Relaxed surfaces of ZnCdP4 (P41)

Miller indices refer to the conventional cell with roughly a = 5.2 Å, c = 19.1 Å. A slab's termination, or an adsorbate's site, needn't be the most stable one. Unless it was free, the lattice is the bulk crystal's, which may come from another functional.

A (001) slab (4 Cd, 16 P and 4 Zn atoms), relaxed in r2SCAN with the first 12 atoms held:
24
Lattice="5.1888 0 0 0 5.1888 0 0 0 31.599" pbc="T T F"
Zn 4.294 4.513 11.964
P 0.807 1.032 12.182
P 2.393 0.047 13.298
P 5.149 2.738 13.343
P 1.466 3.689 14.576
Cd 3.278 1.891 14.86
Zn 0.675 4.294 16.739
P 4.156 0.807 16.957
P 5.142 2.393 18.073
P 2.45 5.149 18.117
P 1.5 1.466 19.35
Cd 3.298 3.278 19.635
P 1.145 4.246 7.218
Zn 4.738 0.744 7.659
P 0.111 2.843 8.522
P 2.696 5.174 8.569
P 3.706 3.71 9.805
Cd 1.921 1.892 10.087
Zn 0.896 0.674 21.509
P 4.371 4.161 21.735
P 2.824 0.01 22.866
P 5.178 2.424 22.898
Cd 2.078 3.102 24.074
P 3.89 1.356 24.278

A (110) slab (12 Cd, 48 P and 12 Zn atoms), relaxed in r2SCAN with the first 34 atoms held:
72
Lattice="7.3381 0 0 0 19.0973 0 0 0 26.455" pbc="T T F"
P 0.024 17.922 11.13
P 5.394 7.096 11.218
P 2.01 2.321 11.284
P 1.908 7.14 11.263
P 5.373 11.914 11.32
P 5.634 2.366 11.466
P 1.659 11.87 11.502
P 1.761 16.689 11.523
P 5.613 16.644 11.568
P 3.645 8.373 11.656
P 7.179 10.754 11.927
Zn 0.155 0.987 12.117
Cd 3.684 18.206 12.247
Zn 6.227 5.761 13.072
P 1.301 5.979 13.068
P 5.241 3.599 13.204
Cd 2.688 3.883 13.213
Cd 4.65 13.432 13.242
P 2.098 13.148 13.251
Zn 1.111 15.31 13.383
P 6.038 15.528 13.387
Cd 3.655 8.657 14.208
Zn 7.183 10.536 14.338
P 0.159 1.205 14.528
P 3.693 17.922 14.799
P 1.725 7.096 14.887
P 5.577 7.14 14.932
P 5.679 2.321 14.953
P 1.704 11.914 14.989
P 1.965 2.366 15.135
P 5.328 11.87 15.171
P 1.944 16.644 15.238
P 5.43 16.689 15.192
P 7.314 8.373 15.325
P 0.274 1.248 7.402
P 2.011 2.497 7.746
P 3.731 17.829 7.83
P 5.867 2.17 7.909
P 1.995 16.581 7.948
P 5.356 16.654 8.093
Zn 3.82 1.068 8.365
Cd 0.034 18.065 8.54
P 5.011 6.243 9.242
P 5.632 12.884 9.365
P 1.537 3.628 9.552
Cd 6.273 4.098 9.555
Zn 2.962 5.437 9.814
Cd 0.593 13.671 9.811
Zn 4.816 15.041 9.799
P 2.366 15.443 9.762
P 3.818 1.203 10.845
Cd 7.297 8.584 10.891
Zn 3.541 10.569 11.211
Zn 3.798 1.02 15.244
P 3.52 10.751 15.61
Cd 0.041 18.133 15.564
Cd 6.745 4.123 16.644
Zn 4.376 14.986 16.641
Zn 2.522 5.492 16.656
P 4.972 5.895 16.693
P 5.802 13.176 16.903
Cd 1.065 13.646 16.9
P 1.706 3.335 17.09
P 2.327 15.791 17.213
Cd 7.304 8.516 17.915
Zn 3.518 10.617 18.09
P 1.982 7.106 18.362
P 5.343 7.033 18.507
P 1.471 11.719 18.546
P 3.608 8.28 18.625
P 5.327 12.046 18.709
P 7.064 10.796 19.053

A (112) slab (12 Cd, 48 P and 12 Zn atoms), relaxed in r2SCAN with the first 24 atoms held:
72
Lattice="7.3381 0 0 0 20.4586 0 0 0 23.376" pbc="T T F"
Cd 3.655 5.098 10.615
P 1.725 3.396 10.688
P 5.577 3.421 10.746
P 5.613 13.5 11.015
P 1.761 13.557 10.989
P 0.024 14.85 11.064
P 2.098 9.632 11.332
P 1.571 19.879 11.287
Zn 7.183 6.804 11.41
Cd 4.65 9.901 11.425
Cd 6.357 20.14 11.398
P 7.314 4.432 11.555
P 3.828 17.169 11.665
Zn 2.558 1.486 11.94
P 4.97 1.691 12.015
Zn 1.111 11.604 12.23
Cd 3.684 14.714 12.208
P 6.038 11.806 12.312
P 1.704 7.858 12.511
P 2.01 18.059 12.462
P 5.634 18.034 12.648
P 3.51 6.557 12.662
P 5.328 7.751 12.666
Zn 0.155 16.514 12.761
P 5.189 4.522 7.039
P 1.844 4.648 7.23
P 5.295 0.749 7.62
Cd 7.104 5.936 7.746
P 5.659 10.852 7.667
P 5.466 14.826 7.831
P 2.011 14.944 7.767
P 3.834 16.021 7.99
P 3.621 5.561 8.076
P 0.205 18.612 8.09
Cd 2.94 1.129 8.29
Cd 0.656 11.397 8.291
Zn 6.172 2.789 8.482
Zn 3.553 7.822 8.548
P 1.277 2.993 8.581
Zn 4.805 12.743 8.794
Cd 0.036 16.217 8.841
P 2.377 13.116 8.885
P 5.75 19.555 8.938
P 5.403 9.204 9.047
P 1.661 9.1 9.203
P 1.937 19.384 9.199
P 7.175 7.904 9.277
Zn 3.898 18.039 9.318
Cd 0.08 3.581 13.999
P 5.384 2.048 14.122
P 2.024 1.929 14.23
P 1.981 12.147 14.412
P 5.406 12.183 14.438
P 3.69 13.519 14.476
P 5.202 18.554 14.731
Zn 3.519 5.267 14.815
P 5.789 8.278 14.772
Zn 6.501 0.044 14.857
Cd 1.044 8.704 14.927
Cd 2.612 18.822 14.921
Cd 0.045 13.612 15.058
P 0.176 16.073 15.128
P 3.709 2.921 15.211
Zn 4.39 10.084 15.182
P 1.299 0.437 15.612
Zn 3.702 15.614 15.579
P 1.545 6.323 15.727
P 7.128 5.291 15.907
P 5.331 6.478 15.925
P 2.3 10.636 15.925
P 5.658 16.842 16.031
P 1.821 16.748 16.338

A (111) slab (12 Cd, 48 P and 12 Zn atoms), relaxed in r2SCAN with the first 28 atoms held:
72
Lattice="7.3381 0 0 3.6691 19.4466 0 0 0 25.2857" pbc="T T F"
P 8.997 10.598 10.683
P 5.241 2.154 10.793
Cd 2.688 2.432 10.856
P 7.179 9.422 10.889
Zn 6.227 4.303 11.072
P 1.301 4.518 11.109
P 7.362 16.611 11.459
P 5.613 15.274 11.649
P 9.099 15.326 11.613
P 3.828 19 11.642
P 5.679 0.57 12.27
P 1.965 0.579 12.458
P 9.436 11.522 12.642
Cd 3.684 16.68 12.609
Cd 3.655 6.932 12.734
Cd 4.65 11.803 12.686
Zn 7.494 18.549 12.836
P 1.725 5.271 13.106
P 5.577 5.306 13.158
Zn 7.183 8.752 13.216
Zn 8.449 13.621 13.179
P 6.038 13.835 13.224
P 7.314 6.443 13.777
P 9.042 9.983 14.115
P 5.328 9.905 14.286
P 1.571 1.462 14.396
Cd 6.357 1.739 14.459
P 3.51 8.729 14.493
P 1.525 2.658 6.896
P 4.884 5.172 7.443
Cd 6.547 3.307 7.538
Zn 2.734 4.379 7.757
P 3.846 0.322 7.884
P 9.35 16.047 8.172
P 3.806 17.198 8.221
P 5.455 16.024 8.286
P 2.048 1.367 8.6
P 5.585 1.241 8.841
P 5.687 12.053 8.752
Cd 7.41 17.51 9.014
Zn 3.9 19.392 9.186
Cd 7.994 12.72 9.346
P 5.336 5.848 9.435
P 1.928 5.898 9.466
Cd 7.284 7.402 9.507
Zn 4.857 14.1 9.585
P 9.741 14.487 9.636
P 3.635 7.043 10.15
Zn 3.59 9.352 10.164
P 5.432 10.736 10.477
Zn 2.623 3.543 14.606
P 5.002 3.83 14.707
P 3.688 15.907 15.05
P 5.41 14.6 15.246
P 9.307 14.552 15.222
P 7.535 18.547 15.239
Cd 7.382 16.119 15.599
Zn 3.731 18.15 15.772
P 2.011 0.015 15.996
P 5.756 10.866 16.241
P 9.213 19.443 16.249
Cd 7.366 6.29 16.349
Cd 8.352 11.278 16.312
Zn 4.357 12.702 16.331
P 1.964 4.694 16.591
P 5.38 4.709 16.659
Zn 3.461 8.174 16.944
P 9.61 13.34 16.999
P 3.599 5.799 17.059
P 8.636 9.012 17.488
P 5.215 9.492 17.843
P 6.894 8.131 18.132
